Relaxed point defects in AgCuHgGeS4 (I-4)

Each is one defect in a periodic cell, named by the atoms that it adds and removes. Nearby atoms may have rearranged, and its site needn't be the most stable one. Unless it was free, the lattice is the bulk crystal's, which may come from another functional.

Ga in place of one Ge atom (Ag6Cu6GaGe5Hg6S24, charge +1), relaxed in r2SCAN:
48
Lattice="2.8162 -8.4485 -5.4014 2.8162 8.4485 -5.4014 8.4485 -2.8162 5.4014" pbc="T T T"
Ge 8.415 -0.017 -8.096
Hg 5.312 -2.537 -7.695
S 4.094 1.193 -6.818
S 4.223 -4.536 -6.7
S 7.066 -1.092 -6.624
Ag 2.854 -2.777 -5.426
Ag 8.407 -2.814 -5.398
Cu 5.578 0.16 -5.433
Cu 5.603 5.515 -5.44
Cu 5.608 -5.685 -5.299
S 6.35 1.957 -4.351
S 4.883 3.698 -4.341
S 10.131 -1.452 -4.167
S 6.799 -4.189 -4.088
S 12.463 -4.163 -4.103
S 4.509 -1.383 -4.094
S 4.41 -7.117 -4.024
Ge 5.678 -2.773 -2.769
Ge 11.246 -2.821 -2.782
Hg 8.443 -5.655 -2.698
Hg 2.822 -5.573 -2.703
Hg 8.462 5.579 -2.702
Hg 2.852 0.017 -2.644
Hg 8.776 -0.248 -2.414
Ga 5.626 2.794 -2.327
S 9.917 -9.616 -1.364
S 9.898 -3.967 -1.383
S 4.341 -3.914 -1.393
S 9.868 1.717 -1.352
S 6.984 -7.306 -1.341
S 1.38 -1.716 -1.339
S 6.987 -1.598 -1.324
S 4.226 1.553 -1.156
S 7.067 4.042 -1.217
Cu 8.494 -8.425 -0.061
Ag 0.049 -0.007 -0.09
Ag 5.643 -5.657 -0.035
Cu 8.46 -2.794 -0.034
Ag 11.214 0.065 -0.019
Cu 8.447 2.811 0.07
Ag 5.584 -0.109 0.187
S 9.622 -6.987 1.291
S 7.307 -4.27 1.293
S 9.64 -1.388 1.337
S 7.301 1.336 1.333
S 3.862 -1.474 1.391
Ge 8.468 -5.632 2.651
Ge 8.468 -0.02 2.681

Ga in place of one Ge atom (Ag12Cu12GaGe11Hg12S48, charge -1), relaxed in r2SCAN:
96
Lattice="-8.4485 -8.4485 -5.4014 8.4485 -8.4485 -5.4014 5.6323 -5.6323 10.8028" pbc="T T T"
Ag 0.001 -16.895 -10.8
S 1.663 -15.533 -9.465
Hg 0 -14.087 -8.077
S 1.454 -18.061 -6.748
S -4.176 -12.415 -6.736
S 1.454 -12.404 -6.733
Ag 2.82 -19.705 -5.397
Ag 2.81 -14.066 -5.392
Cu -5.628 -11.261 -5.4
Cu 5.629 -11.264 -5.399
Cu -0.003 -11.247 -5.406
Ag -2.823 -8.449 -5.392
Ag 2.812 -8.448 -5.39
S 4.478 -18.346 -4.057
S 1.163 -15.45 -4.109
S -1.155 -12.718 -4.113
S 4.478 -12.711 -4.06
S -4.466 -9.821 -4.059
S 1.163 -9.81 -4.061
S 6.789 -9.812 -4.072
S -1.15 -7.085 -4.07
S 4.481 -7.081 -4.069
Hg 2.766 -16.844 -2.778
Hg -2.746 -11.326 -2.77
Ga 0.008 -14.08 -2.7
Ge 5.626 -14.08 -2.7
Hg 8.457 -11.274 -2.706
Ge -5.623 -8.457 -2.705
Ge 0 -8.458 -2.699
Ge 5.634 -8.448 -2.7
Hg -2.809 -5.643 -2.697
Hg 2.818 -5.635 -2.69
Hg 2.769 -11.323 -2.62
S 4.273 -20.864 -1.326
S -1.362 -15.237 -1.289
S 4.274 -15.24 -1.336
S 1.366 -12.915 -1.289
S 6.993 -12.918 -1.335
S -1.373 -9.6 -1.339
S 4.267 -9.603 -1.344
S -4.274 -7.29 -1.334
S 1.362 -7.297 -1.328
S 6.992 -7.302 -1.324
S -1.363 -3.972 -1.325
Cu 2.817 -19.706 0
Ag 0.01 -16.899 -0.006
Ag 5.625 -16.894 0
Cu 2.834 -14.074 -0.002
Cu 8.448 -14.072 -0.004
Ag -0.014 -11.26 -0.003
Ag 5.628 -11.256 -0.002
Cu 2.818 -8.453 0.001
Cu 8.45 -8.461 -0.002
Cu -2.823 -8.447 -0.003
Ag -0.003 -5.638 0.004
Ag 5.623 -5.644 0.017
S 3.975 -18.259 1.339
S 1.672 -15.531 1.322
S 7.296 -15.53 1.327
S -1.671 -12.627 1.335
S 3.982 -12.621 1.344
S 9.605 -12.623 1.335
S 1.66 -9.9 1.341
S 7.286 -9.904 1.336
S -1.663 -6.999 1.336
S 3.972 -7.01 1.346
S 1.667 -4.278 1.327
Ge 2.82 -16.887 2.701
Ge 8.45 -16.895 2.698
Hg 0.009 -14.08 2.681
Hg 5.646 -14.066 2.708
Hg 11.259 -14.076 2.709
Ge -2.814 -11.259 2.703
Ge 2.828 -11.255 2.707
Ge 8.457 -11.246 2.702
Hg 0.005 -8.443 2.704
Ge 2.834 -5.631 2.703
Hg 5.694 -8.389 2.78
S 4.182 -15.723 4.061
S 9.806 -15.741 4.076
S 1.458 -12.418 4.067
S 7.1 -12.41 4.075
S -1.451 -10.105 4.076
S 4.187 -10.098 4.067
S 9.825 -10.102 4.063
S 1.458 -6.78 4.071
S 4.177 -4.463 4.07
Cu 0.002 -11.264 5.401
Cu 5.633 -11.257 5.399
Ag 2.821 -8.445 5.399
Cu 5.622 -5.628 5.402
S 1.161 -9.811 6.734
S 6.786 -9.81 6.742
S 4.468 -7.08 6.75
Ge 5.632 -8.446 8.107
S 6.998 -7.289 9.472

Ni in place of one Cu atom (Ag6Cu5Ge6Hg6NiS24, charge +1, atomic moments summing to 1.8 μB), loosely relaxed in r2SCAN:
48
Lattice="2.8162 -8.4485 -5.4014 2.8162 8.4485 -5.4014 8.4485 -2.8162 5.4014" pbc="T T T"
Hg 5.589 -2.888 -8.135
Ge 8.43 0.023 -8.093
S 4.158 -4.483 -6.72
S 7.008 -1.163 -6.738
S 4.202 1.099 -6.725
Cu 5.63 -5.618 -5.405
Ag 8.433 -2.773 -5.416
Ni 5.7 0.086 -5.373
Ag 2.833 2.787 -5.423
S 4.47 -7.079 -4.076
S 6.81 -4.186 -4.073
S 12.431 -4.209 -4.096
S 10.153 -1.468 -4.064
S 4.507 -1.429 -4.141
S 4.479 4.176 -4.087
S 6.831 1.476 -3.998
Hg 8.463 -5.662 -2.714
Hg 2.829 -5.628 -2.724
Ge 11.257 -2.893 -2.715
Ge 5.677 -2.803 -2.725
Hg 2.812 0.01 -2.704
Ge 5.599 2.846 -2.663
Hg 8.523 -0.057 -2.642
S 4.263 -3.916 -1.371
S 9.896 -9.6 -1.332
S 6.98 -7.286 -1.318
S 9.877 -3.983 -1.328
S 1.371 -1.643 -1.35
S 6.989 -1.639 -1.315
S 4.258 1.652 -1.319
S 9.917 1.657 -1.319
S 6.987 3.999 -1.321
Cu 8.444 -8.433 -0.013
Ag 5.601 -5.608 -0.035
Ag 11.244 -5.624 0.02
Cu 2.807 -2.812 -0.017
Cu 8.429 -2.819 -0.001
Ag 5.591 -0.025 0.036
Cu 8.433 2.811 -0.034
S 9.609 -7.011 1.343
S 7.28 -4.287 1.324
S 9.598 -1.368 1.323
S 7.29 1.35 1.317
S 3.926 -1.383 1.377
Ge 8.452 -5.631 2.696
Hg 5.659 -2.81 2.705
Ge 8.442 -0.007 2.695
Ag 8.446 -2.813 5.394

Ni in place of one Cu atom (Ag6Cu5Ge6Hg6NiS24, charge +3, atomic moments summing to 1.8 μB), loosely relaxed in r2SCAN:
48
Lattice="2.8162 -8.4485 -5.4014 2.8162 8.4485 -5.4014 8.4485 -2.8162 5.4014" pbc="T T T"
Hg 5.58 -2.882 -8.144
S 4.174 -4.467 -6.689
S 7.115 -1.212 -6.74
S 4.181 1.18 -6.652
Ni 5.671 -0.04 -5.452
Cu 5.637 -5.629 -5.397
Ag 2.814 -2.776 -5.391
Ag 8.493 -2.843 -5.414
Ag 8.384 2.805 -5.415
S 4.473 -7.092 -4.065
S 6.81 -4.173 -4.063
S 12.44 -4.179 -4.065
S 10.153 -1.462 -4.056
S 4.48 -1.375 -4.08
S 6.726 1.417 -4.084
S 4.469 4.193 -4.075
Ge 5.657 -8.425 -2.689
Hg 8.46 -5.656 -2.732
Hg 2.83 -5.631 -2.736
Ge 5.675 -2.784 -2.712
Ge 11.275 -2.845 -2.672
Hg 2.751 0.022 -2.682
Hg 8.48 -0.034 -2.704
Ge 5.586 2.822 -2.683
S 4.27 -3.928 -1.367
S 9.882 1.66 -1.356
S 9.897 -9.609 -1.333
S 7.004 -7.27 -1.296
S 9.884 -3.975 -1.323
S 1.365 -1.662 -1.325
S 7.008 -1.622 -1.309
S 4.247 1.64 -1.314
S 7.017 3.952 -1.35
Cu 8.463 -8.445 -0.011
Cu 2.819 -2.825 -0.023
Cu 8.43 -2.82 -0.006
Ag 5.606 -0.017 0.011
Ag 11.228 0.028 -0.002
Cu 8.451 2.811 -0.012
S 9.633 -6.995 1.339
S 7.266 -4.29 1.311
S 9.594 -1.356 1.327
S 7.293 1.355 1.329
S 3.957 -1.371 1.353
Ge 8.442 -5.63 2.688
Hg 5.646 -2.813 2.684
Ge 8.448 0.004 2.712
Ag 8.45 -2.819 5.372

Ni in place of one Cu atom (Ag6Cu5Ge6Hg6NiS24, atomic moments summing to 0.9 μB), relaxed in r2SCAN:
48
Lattice="2.8162 -8.4485 -5.4014 2.8162 8.4485 -5.4014 8.4485 -2.8162 5.4014" pbc="T T T"
Hg 5.643 -2.852 -8.119
Hg 5.618 2.8 -8.103
S 4.167 -4.473 -6.732
S 7.004 -1.101 -6.741
S 4.243 1.087 -6.718
Cu 5.629 -5.609 -5.402
Ag 8.403 -2.761 -5.442
Ag 14.066 -2.812 -5.38
Ni 5.634 -0.011 -5.391
Cu 11.246 0.003 -5.41
Ag 2.855 2.769 -5.429
Ag 8.434 2.815 -5.393
S 4.477 -7.076 -4.08
S 6.79 -4.166 -4.068
S 12.417 -4.215 -4.078
S 10.123 -1.469 -4.065
S 4.463 -1.448 -4.078
S 6.783 1.432 -4.081
S 4.488 4.154 -4.07
Ge 5.621 -8.44 -2.706
Hg 8.447 -5.64 -2.7
Ge 11.273 -2.854 -2.703
Ge 5.631 -2.813 -2.697
Hg 2.802 -0.019 -2.678
Hg 8.452 -0.02 -2.703
Ge 5.629 2.791 -2.687
Ge 11.256 2.796 -2.692
Hg 8.46 5.624 -2.691
S 9.896 -9.6 -1.332
S 6.986 -7.288 -1.333
S 4.26 -3.975 -1.344
S 9.885 -3.976 -1.331
S 1.344 -1.67 -1.316
S 6.99 -1.661 -1.318
S 9.902 1.63 -1.317
S 4.253 1.656 -1.318
S 6.976 3.986 -1.318
Ag 11.251 -5.631 0.01
Cu 2.813 -2.828 -0.015
Cu 8.443 -2.821 0.007
Ag 5.605 -0.018 0.018
Cu 8.433 2.81 -0.031
S 9.595 -7.014 1.341
S 7.29 -4.284 1.341
S 9.606 -1.37 1.335
S 7.286 1.354 1.324
S 3.948 -1.391 1.354
Ge 8.445 -0.004 2.695

Ni in place of one Cu atom (Ag6Cu5Ge6Hg6NiS24, charge +2, atomic moments summing to 0.9 μB), loosely relaxed in r2SCAN:
48
Lattice="2.8162 -8.4485 -5.4014 2.8162 8.4485 -5.4014 8.4485 -2.8162 5.4014" pbc="T T T"
Hg 5.589 -2.883 -8.144
Ge 8.423 0.014 -8.083
S 4.169 -4.478 -6.714
S 7.002 -1.169 -6.732
S 4.206 1.1 -6.71
Cu 5.635 -5.623 -5.41
Ag 8.432 -2.775 -5.419
Ni 5.708 0.088 -5.366
S 4.471 -7.085 -4.076
S 6.812 -4.184 -4.069
S 12.43 -4.203 -4.091
S 10.146 -1.467 -4.062
S 4.508 -1.43 -4.137
S 4.469 4.176 -4.083
S 6.833 1.487 -3.991
Hg 8.456 -5.667 -2.721
Hg 2.823 -5.639 -2.728
Ge 11.263 -2.88 -2.707
Ge 5.675 -2.802 -2.723
Hg 2.81 0.004 -2.721
Hg 8.523 -0.049 -2.652
Ge 11.264 2.812 -2.703
Ge 5.604 2.856 -2.658
S 4.254 -3.915 -1.372
S 9.894 -9.605 -1.331
S 6.98 -7.289 -1.31
S 9.877 -3.984 -1.329
S 1.376 -1.645 -1.347
S 6.993 -1.63 -1.314
S 4.256 1.648 -1.322
S 9.914 1.657 -1.317
S 6.992 4 -1.31
Cu 8.448 -8.439 -0.014
Ag 5.596 -5.605 -0.049
Ag 11.248 -5.622 0.005
Cu 2.805 -2.81 -0.014
Cu 8.428 -2.82 -0.014
Ag 5.591 -0.021 0.025
Ag 11.276 -0.03 -0.027
Cu 8.435 2.808 -0.027
S 9.619 -7.005 1.344
S 7.28 -4.287 1.323
S 9.597 -1.368 1.325
S 7.29 1.349 1.325
S 3.934 -1.374 1.378
Hg 5.652 -2.82 2.7
Ge 8.446 -0.008 2.701
Ag 8.443 -2.821 5.381
